Relaxed structures from a DFT study of Au on Mo's site in free-standing monolayer 2H-MoS2

They can include metastable forms and reference structures, such as a clean host or a free molecule. Learned potentials proposed many of the starting structures, and made any amorphous part.

A slab (AuMo35S72, charge +2, net moment 1 μB), relaxed in rev-vdW-DF2:
108
Lattice="19.0201 0 0 -9.5101 16.4719 0 0 0 19" pbc="T T F"
S -0.021 2.065 7.78
S -7.73 15.42 7.781
S 6.378 1.843 7.896
S 9.528 1.836 7.927
S 12.675 1.829 7.948
S 3.212 1.854 7.859
S -1.611 4.63 7.895
S 4.785 4.601 7.896
S 7.944 4.586 7.922
S 11.097 4.577 7.938
S 14.247 4.566 7.942
S 1.611 4.667 7.865
S -3.185 7.327 7.927
S -0.004 7.349 7.911
S 3.184 7.348 7.914
S 6.354 7.333 7.927
S 9.513 7.322 7.938
S 12.672 7.316 7.935
S -4.757 10.05 7.927
S -1.585 10.066 7.922
S 1.588 10.075 7.928
S 4.755 10.071 7.941
S 7.922 10.063 7.948
S 11.078 10.056 7.942
S -6.304 12.761 7.896
S -3.147 12.793 7.911
S 0.01 12.809 7.928
S -4.662 15.533 7.865
S -1.554 15.555 7.914
S 1.589 15.554 7.941
S 15.825 1.796 7.972
S 3.17 12.811 7.952
S 6.327 12.807 7.99
S 9.468 12.808 7.973
S 4.744 15.547 7.99
S 7.889 15.537 8.062
Au 0.413 0.237 9.266
Mo 1.606 2.844 9.407
Mo 4.78 2.759 9.449
Mo -6.242 16.44 9.408
Mo 6.366 0.008 9.469
Mo 9.513 0.006 9.5
Mo 12.655 0.005 9.528
Mo 11.094 2.75 9.512
Mo 14.25 2.743 9.527
Mo 7.937 2.752 9.487
Mo 17.381 2.821 9.467
Mo 0.006 5.513 9.467
Mo 3.19 5.508 9.469
Mo 6.352 5.497 9.487
Mo 9.514 5.493 9.505
Mo 12.676 5.494 9.511
Mo 15.838 5.5 9.497
Mo -1.591 8.239 9.492
Mo 1.587 8.241 9.488
Mo 4.762 8.235 9.5
Mo 7.929 8.233 9.512
Mo 11.096 8.231 9.511
Mo 14.257 8.231 9.503
Mo -3.17 10.974 9.492
Mo -0.004 10.979 9.498
Mo 3.163 10.976 9.513
Mo 6.332 10.956 9.527
Mo 9.501 10.97 9.527
Mo 12.682 10.966 9.497
Mo 11.135 13.642 9.467
Mo -4.732 13.721 9.468
Mo -1.579 13.726 9.489
Mo 1.577 13.723 9.513
Mo 4.727 13.71 9.552
Mo 7.87 13.7 9.613
Mo 6.287 16.439 9.611
S 3.172 1.831 10.975
S 6.341 1.841 11.04
S -0.007 1.896 10.959
S 1.601 4.601 11.032
S 4.765 4.571 11.04
S -7.869 15.517 10.959
S -4.724 15.558 11.033
S 9.503 1.836 11.072
S 12.662 1.839 11.098
S 15.856 1.86 11.101
S -1.577 4.614 11.056
S 7.926 4.576 11.065
S 11.091 4.58 11.081
S 14.259 4.587 11.082
S -3.173 7.326 11.069
S 0.001 7.325 11.053
S 3.173 7.318 11.057
S 6.342 7.312 11.072
S 9.512 7.315 11.081
S 12.679 7.32 11.082
S 4.739 10.044 11.085
S 7.924 10.046 11.097
S -4.752 10.061 11.07
S -1.589 10.063 11.066
S 1.574 10.057 11.071
S 11.102 10.055 11.082
S 6.283 12.743 11.132
S -6.302 12.799 11.056
S -3.164 12.809 11.054
S -0.013 12.806 11.071
S 3.135 12.791 11.1
S 9.539 12.802 11.102
S 4.668 15.541 11.132
S -1.585 15.56 11.057
S 1.559 15.554 11.086
S 7.736 15.447 11.22

A slab (AuMo35S72, charge +1, net moment 2 μB), relaxed in rev-vdW-DF2:
108
Lattice="19.0201 0 0 -9.5101 16.4719 0 0 0 19" pbc="T T F"
S -0.049 2.063 7.783
S -7.748 15.397 7.783
S 3.195 1.845 7.858
S 6.367 1.837 7.898
S 9.522 1.833 7.929
S 12.673 1.829 7.949
S 4.774 4.595 7.898
S 7.937 4.582 7.924
S 11.094 4.576 7.939
S 14.248 4.574 7.94
S -1.618 4.653 7.882
S 1.601 4.665 7.865
S -3.183 7.337 7.925
S 3.181 7.348 7.915
S 6.348 7.33 7.929
S 9.51 7.32 7.939
S 12.673 7.317 7.936
S -0.003 7.356 7.911
S -4.747 10.047 7.925
S -1.579 10.07 7.922
S 1.591 10.079 7.929
S 4.756 10.073 7.941
S 7.921 10.061 7.948
S 11.086 10.052 7.94
S -6.289 12.744 7.882
S -3.141 12.792 7.912
S 0.014 12.81 7.929
S -4.669 15.526 7.865
S -1.556 15.553 7.916
S 1.592 15.554 7.942
S 15.815 1.795 7.971
S 3.175 12.814 7.954
S 6.333 12.815 7.987
S 9.463 12.798 7.971
S 4.755 15.549 7.987
S 7.907 15.546 8.039
Au 0.413 0.238 9.252
Mo 1.587 2.841 9.402
Mo 4.766 2.751 9.447
Mo -6.256 16.426 9.403
Mo 6.359 0.002 9.468
Mo 9.512 0.003 9.5
Mo 12.66 0.001 9.525
Mo 7.929 2.747 9.487
Mo 11.089 2.748 9.511
Mo 14.246 2.753 9.522
Mo 17.363 2.856 9.461
Mo -3.182 5.515 9.495
Mo -0.001 5.52 9.465
Mo 3.181 5.506 9.468
Mo 6.344 5.493 9.487
Mo 9.51 5.49 9.504
Mo 12.674 5.494 9.509
Mo -1.589 8.245 9.492
Mo 1.587 8.245 9.489
Mo 4.759 8.236 9.5
Mo 7.924 8.229 9.51
Mo 11.095 8.228 9.509
Mo 14.262 8.234 9.502
Mo -6.325 10.959 9.495
Mo -3.164 10.973 9.492
Mo 0 10.982 9.498
Mo 3.166 10.978 9.513
Mo 6.331 10.964 9.525
Mo 9.507 10.961 9.522
Mo 11.155 13.608 9.461
Mo -4.731 13.711 9.465
Mo -1.576 13.724 9.489
Mo 1.58 13.724 9.513
Mo 4.736 13.716 9.551
Mo 7.886 13.691 9.601
Mo 6.29 16.456 9.601
S -0.041 1.879 10.935
S -7.904 15.497 10.935
S 3.152 1.82 10.968
S 6.329 1.835 11.037
S 1.589 4.595 11.028
S 4.754 4.564 11.037
S -4.737 15.55 11.028
S 9.499 1.833 11.07
S 12.664 1.839 11.091
S 15.848 1.863 11.092
S -1.583 4.631 11.063
S 7.919 4.572 11.062
S 11.088 4.579 11.078
S 14.259 4.594 11.078
S -3.171 7.334 11.07
S 0.002 7.33 11.052
S 3.17 7.317 11.056
S 6.337 7.309 11.07
S 9.509 7.313 11.078
S 12.679 7.32 11.079
S 4.743 10.049 11.084
S 7.924 10.047 11.091
S -4.744 10.058 11.07
S -1.584 10.067 11.066
S 1.578 10.06 11.071
S 11.108 10.052 11.078
S -6.292 12.785 11.064
S -3.161 12.809 11.052
S -0.009 12.808 11.072
S 3.142 12.795 11.097
S 6.297 12.759 11.126
S 9.537 12.793 11.092
S 4.689 15.546 11.127
S -1.588 15.559 11.056
S 1.564 15.555 11.084
S 7.765 15.464 11.217

A slab (AuMo35S72, net moment 1 μB), relaxed in rev-vdW-DF2:
108
Lattice="19.0201 0 0 -9.5101 16.4719 0 0 0 19" pbc="T T F"
S 6.367 1.838 7.938
S 9.521 1.831 7.945
S 12.673 1.825 7.947
S 3.206 1.851 7.946
S -0.007 1.994 7.892
S -1.593 4.614 7.93
S 4.776 4.595 7.938
S 7.938 4.583 7.945
S 11.099 4.577 7.948
S 14.258 4.57 7.949
S 1.606 4.655 7.916
S -3.178 7.325 7.944
S -0.005 7.343 7.94
S 3.176 7.344 7.939
S 6.347 7.33 7.945
S 9.514 7.323 7.948
S 12.677 7.319 7.945
S -4.755 10.057 7.944
S -1.589 10.064 7.941
S 1.576 10.068 7.943
S 4.74 10.062 7.945
S 7.917 10.062 7.947
S 11.087 10.063 7.949
S -6.31 12.784 7.93
S -3.153 12.795 7.939
S -0.003 12.803 7.943
S 3.147 12.798 7.946
S -7.785 15.469 7.891
S -4.676 15.535 7.916
S 1.574 15.546 7.945
S -1.562 15.55 7.939
S 15.839 1.812 7.963
S 6.297 12.777 7.955
S 9.489 12.812 7.963
S 4.705 15.536 7.956
S 7.817 15.494 7.973
Au 0.501 0.289 9.471
Mo 11.097 2.747 9.517
Mo 14.251 2.739 9.52
Mo 4.787 2.764 9.503
Mo 7.941 2.75 9.511
Mo 17.382 2.812 9.508
Mo 1.626 2.874 9.494
Mo -3.175 5.5 9.513
Mo 0.005 5.52 9.507
Mo 3.186 5.521 9.507
Mo 6.352 5.502 9.511
Mo 9.517 5.494 9.515
Mo 12.68 5.493 9.516
Mo -1.592 8.241 9.513
Mo 1.582 8.244 9.512
Mo 4.755 8.24 9.515
Mo 7.928 8.237 9.517
Mo 11.098 8.235 9.516
Mo 14.261 8.233 9.515
Mo -6.335 10.972 9.513
Mo -3.169 10.972 9.512
Mo -0.008 10.976 9.515
Mo 3.154 10.974 9.518
Mo 6.318 10.955 9.521
Mo 9.497 10.973 9.52
Mo 11.128 13.647 9.508
Mo -4.726 13.715 9.507
Mo -1.579 13.72 9.512
Mo 1.571 13.716 9.518
Mo 4.714 13.702 9.526
Mo 7.858 13.7 9.534
Mo -6.208 16.443 9.494
Mo 6.284 16.428 9.534
Mo -3.136 16.47 9.507
Mo 0.004 16.47 9.515
Mo 3.137 16.465 9.521
S 3.198 1.846 11.047
S 6.359 1.838 11.076
S 9.516 1.831 11.084
S 12.671 1.828 11.091
S 15.846 1.825 11.079
S -0.004 1.961 11.081
S -1.587 4.612 11.087
S 1.604 4.641 11.09
S 4.771 4.588 11.076
S 7.934 4.58 11.081
S 11.098 4.578 11.085
S 14.261 4.575 11.084
S -3.176 7.325 11.084
S -0.004 7.338 11.081
S 3.173 7.337 11.083
S 6.344 7.325 11.084
S 9.514 7.322 11.085
S 12.679 7.32 11.087
S -4.754 10.059 11.083
S -1.59 10.063 11.085
S 1.573 10.064 11.087
S 4.737 10.056 11.091
S 7.918 10.059 11.091
S 11.092 10.063 11.084
S -6.309 12.791 11.087
S -3.157 12.799 11.081
S -0.008 12.802 11.087
S 3.141 12.794 11.095
S 6.29 12.767 11.098
S 9.504 12.811 11.078
S -7.812 15.487 11.081
S -4.688 15.54 11.09
S 1.568 15.546 11.091
S 4.692 15.536 11.097
S 7.791 15.479 11.109
S -1.569 15.552 11.083

A slab (AuMo35S72, charge -1), relaxed in rev-vdW-DF2:
108
Lattice="19.0201 0 0 -9.5101 16.4719 0 0 0 19" pbc="T T F"
S 6.356 1.834 7.934
S 9.516 1.83 7.931
S 12.674 1.827 7.929
S 15.844 1.817 7.946
S -0.026 1.975 7.916
S -1.593 4.633 7.911
S 1.599 4.648 7.915
S 4.766 4.588 7.934
S 7.932 4.58 7.934
S 11.098 4.578 7.932
S 14.263 4.578 7.933
S -3.174 7.333 7.928
S -0.003 7.346 7.929
S 3.173 7.341 7.929
S 6.343 7.326 7.932
S 9.513 7.323 7.933
S 12.681 7.321 7.93
S -4.746 10.057 7.928
S -1.584 10.066 7.927
S 1.577 10.068 7.927
S 4.739 10.06 7.926
S 7.919 10.062 7.93
S 11.096 10.064 7.933
S -6.295 12.776 7.911
S -3.15 12.796 7.929
S -0.002 12.803 7.927
S 3.146 12.797 7.924
S 6.298 12.779 7.927
S 9.495 12.811 7.945
S -7.812 15.461 7.915
S -4.686 15.532 7.914
S -1.567 15.549 7.928
S 1.572 15.546 7.926
S 4.705 15.537 7.926
S 7.812 15.492 7.925
S 3.191 1.842 7.952
Au 0.502 0.29 9.498
Mo 7.936 2.747 9.5
Mo 11.096 2.746 9.499
Mo 14.253 2.743 9.499
Mo 4.778 2.759 9.501
Mo 17.372 2.849 9.5
Mo 1.62 2.876 9.5
Mo -3.171 5.513 9.5
Mo 0 5.528 9.501
Mo 3.179 5.523 9.501
Mo 6.347 5.499 9.501
Mo 9.515 5.494 9.5
Mo 12.682 5.495 9.499
Mo -4.754 8.236 9.499
Mo -1.589 8.247 9.5
Mo 1.583 8.249 9.5
Mo 4.753 8.241 9.5
Mo 7.926 8.236 9.499
Mo 11.1 8.235 9.499
Mo -6.321 10.969 9.5
Mo -3.162 10.972 9.5
Mo -0.005 10.979 9.499
Mo 3.155 10.975 9.499
Mo 6.315 10.959 9.498
Mo 9.502 10.972 9.499
Mo 11.152 13.62 9.5
Mo -4.722 13.708 9.5
Mo -1.575 13.719 9.5
Mo 1.572 13.716 9.498
Mo 4.716 13.704 9.498
Mo 7.863 13.692 9.498
Mo -6.209 16.436 9.501
Mo 6.279 16.434 9.498
Mo -3.138 16.464 9.5
Mo 0.003 16.468 9.499
Mo 3.138 16.461 9.498
S 3.19 1.842 11.05
S 6.357 1.834 11.068
S 9.517 1.83 11.067
S 12.674 1.826 11.068
S 15.842 1.816 11.052
S -0.028 1.972 11.082
S -1.594 4.633 11.089
S 1.598 4.647 11.087
S 4.766 4.588 11.068
S 7.933 4.58 11.067
S 11.099 4.577 11.066
S 14.263 4.577 11.065
S -3.174 7.333 11.071
S -0.003 7.347 11.071
S 3.173 7.342 11.072
S 6.343 7.327 11.068
S 9.513 7.323 11.066
S 12.681 7.321 11.068
S -4.746 10.056 11.071
S -1.584 10.067 11.073
S 1.577 10.069 11.072
S 4.74 10.062 11.072
S 7.918 10.063 11.068
S 11.096 10.063 11.065
S -6.296 12.776 11.089
S -3.149 12.796 11.071
S -0.001 12.803 11.072
S 3.146 12.798 11.072
S 6.297 12.779 11.069
S 9.494 12.811 11.053
S -7.816 15.463 11.082
S -4.685 15.532 11.088
S -1.565 15.549 11.072
S 1.573 15.546 11.071
S 4.705 15.536 11.069
S 7.81 15.491 11.073

A slab (AuMo35S72, charge -2, net moment 1 μB), relaxed in rev-vdW-DF2:
108
Lattice="19.0201 0 0 -9.5101 16.4719 0 0 0 19" pbc="T T F"
S 6.364 1.831 7.935
S 9.522 1.828 7.934
S 12.681 1.821 7.933
S -0.016 1.973 7.914
S -1.586 4.633 7.909
S 4.768 4.595 7.935
S 7.935 4.58 7.935
S 11.104 4.576 7.935
S 14.27 4.571 7.936
S 1.603 4.656 7.909
S -3.172 7.332 7.93
S -0.003 7.348 7.93
S 3.171 7.347 7.927
S 6.344 7.331 7.934
S 9.515 7.326 7.935
S 12.683 7.321 7.933
S -4.747 10.058 7.93
S -1.586 10.066 7.926
S 1.572 10.069 7.927
S 4.733 10.06 7.926
S 7.917 10.069 7.933
S 11.095 10.07 7.936
S -6.294 12.782 7.91
S -3.149 12.796 7.931
S -0.005 12.799 7.927
S 3.136 12.792 7.925
S 6.281 12.771 7.925
S -7.818 15.472 7.917
S -4.679 15.532 7.909
S -1.563 15.545 7.927
S 1.569 15.54 7.927
S 4.691 15.524 7.925
S 7.791 15.476 7.934
S 15.859 1.803 7.956
S 3.207 1.851 7.952
S 9.492 12.826 7.954
Au 0.53 0.311 9.497
Mo 7.943 2.747 9.5
Mo 11.103 2.743 9.5
Mo 14.262 2.735 9.501
Mo 4.785 2.762 9.5
Mo -1.633 2.857 9.5
Mo 1.653 2.895 9.499
Mo -3.165 5.511 9.5
Mo 0.003 5.531 9.5
Mo 3.174 5.535 9.5
Mo 6.351 5.504 9.5
Mo 9.519 5.495 9.5
Mo 12.687 5.493 9.5
Mo -4.753 8.237 9.5
Mo -1.589 8.249 9.5
Mo 4.75 8.244 9.5
Mo 7.927 8.241 9.5
Mo 11.102 8.238 9.5
Mo 1.583 8.253 9.5
Mo -6.32 10.975 9.501
Mo -3.161 10.971 9.5
Mo -0.008 10.977 9.5
Mo 3.148 10.972 9.5
Mo 6.303 10.957 9.501
Mo 9.5 10.98 9.501
Mo -7.858 13.626 9.5
Mo -4.721 13.71 9.5
Mo -1.572 13.716 9.5
Mo 1.566 13.712 9.5
Mo 4.701 13.695 9.501
Mo 7.837 13.68 9.502
Mo 6.259 16.41 9.502
Mo -6.18 16.456 9.499
Mo -3.131 16.453 9.5
Mo 0.004 16.463 9.5
Mo 3.132 16.452 9.501
S 15.86 1.804 11.045
S 3.206 1.851 11.047
S 9.492 12.825 11.048
S 6.364 1.831 11.065
S 9.521 1.828 11.067
S 12.681 1.821 11.068
S -0.016 1.97 11.082
S -1.586 4.633 11.091
S 4.768 4.595 11.065
S 7.935 4.58 11.065
S 11.103 4.576 11.066
S 14.27 4.571 11.065
S 1.603 4.655 11.091
S -3.172 7.332 11.071
S -0.003 7.348 11.07
S 3.171 7.347 11.074
S 6.344 7.331 11.067
S 9.515 7.326 11.066
S 12.683 7.321 11.068
S -4.747 10.059 11.071
S -1.586 10.066 11.074
S 1.572 10.068 11.074
S 4.733 10.059 11.075
S 7.917 10.068 11.068
S 11.095 10.07 11.065
S -6.294 12.782 11.091
S -3.149 12.796 11.07
S -0.005 12.799 11.074
S 3.136 12.791 11.076
S 6.28 12.77 11.077
S -7.822 15.474 11.08
S -4.68 15.532 11.091
S -1.563 15.545 11.074
S 1.568 15.54 11.074
S 4.69 15.523 11.077
S 7.79 15.475 11.07
